Relaxed structures: Immm RbO(001) on Pn-3m Cu2O(110)

1 cell of RbO(001) on 1 of Cu2O(110), with [100] along [001]; the film is strained by +2.4% and +0.8% in the plane and −0.9% along its normal. The learned potential PET-MAD placed the film on the substrate, for up to three pairs of terminations. DFT then relaxed up to 6 Å on each side of the interface, with the rest of the substrate held and the rest of the film rigid, and the same atoms of each slab alone.

The interface (32 Cu, 28 O and 12 Rb atoms), relaxed in r2SCAN+rVV10:
72
Lattice="4.2398 0 0 0 5.996 0 0 0 57.6" pbc="T T F"
Cu 1.817 3.002 6.663
O 2.245 0.005 7.345
O 0.049 3.002 7.316
Cu 3.363 1.411 7.474
Cu 3.365 4.595 7.478
Cu 1.143 0.005 8.792
Cu 0.923 2.997 8.979
O 0.05 0.005 10.292
Cu 3.24 1.518 10.335
Cu 3.244 4.486 10.33
O 2.153 3.004 10.359
Cu 1.06 0 11.814
Cu 1.06 2.998 11.814
O 2.12 0 13.313
Cu 3.18 1.499 13.313
O 0 2.998 13.313
Cu 3.18 4.497 13.313
Cu 1.06 0 14.812
Cu 1.06 2.998 14.812
O 0 0 16.311
Cu 3.18 1.499 16.311
O 2.12 2.998 16.311
Cu 3.18 4.497 16.311
Cu 1.06 0 17.81
Cu 1.06 2.998 17.81
O 2.12 0 19.309
Cu 3.18 1.499 19.309
O 0 2.998 19.309
Cu 3.18 4.497 19.309
Cu 1.06 0 20.808
Cu 1.06 2.998 20.808
O 0 0 22.307
Cu 3.18 1.499 22.307
O 2.12 2.998 22.307
Cu 3.18 4.497 22.307
Cu 1.06 0 23.806
Cu 1.06 2.998 23.806
O 2.126 0.002 25.289
Cu 3.212 1.49 25.289
O 0.026 3 25.313
Cu 3.211 4.51 25.289
Cu 1 0.005 26.758
Cu 1.152 3.005 26.778
Cu 3.294 1.521 28.081
Cu 3.301 4.485 28.106
O 2.254 3.006 28.227
O 0.085 0.007 28.389
Cu 1.798 0.01 29.198
Rb 0.637 2.903 30.624
O 2.742 2.003 32.253
O 2.742 3.457 32.329
Rb 2.768 5.727 33.75
Rb 0.629 2.7 33.943
O 0.655 0.457 35.603
O 0.655 4.965 35.594
Rb 0.657 2.709 37.35
Rb 2.777 5.707 37.268
O 2.775 1.957 39.048
O 2.779 3.462 39.049
Rb 0.657 2.709 40.747
Rb 2.777 5.707 40.83
O 0.659 0.464 42.528
O 0.655 4.955 42.528
Rb 2.777 5.707 44.227
Rb 0.657 2.709 44.309
O 2.772 1.952 45.99
O 2.775 3.459 45.993
Rb 2.769 5.707 47.68
Rb 0.654 2.707 47.77
O 0.645 0.466 49.386
O 0.645 4.949 49.385
Rb 2.764 5.699 50.939

The strained slab of Immm RbO(001) alone (12 O and 12 Rb atoms), relaxed in r2SCAN+rVV10:
24
Lattice="4.2398 0 0 0 5.996 0 0 0 33.6" pbc="T T F"
Rb 0.621 2.701 6.692
O 2.742 1.956 8.192
O 2.742 3.459 8.188
Rb 2.77 5.706 9.791
Rb 0.626 2.711 9.94
O 0.657 0.462 11.588
O 0.658 4.959 11.588
Rb 2.784 5.708 13.277
Rb 0.664 2.711 13.359
O 2.782 1.959 15.057
O 2.786 3.464 15.058
Rb 0.664 2.711 16.756
Rb 2.784 5.708 16.839
O 0.666 0.466 18.537
O 0.662 4.957 18.537
Rb 2.784 5.708 20.236
Rb 0.664 2.711 20.318
O 2.779 1.953 21.999
O 2.782 3.46 22.002
Rb 2.776 5.708 23.689
Rb 0.661 2.708 23.779
O 0.652 0.468 25.395
O 0.652 4.95 25.394
Rb 2.771 5.701 26.948
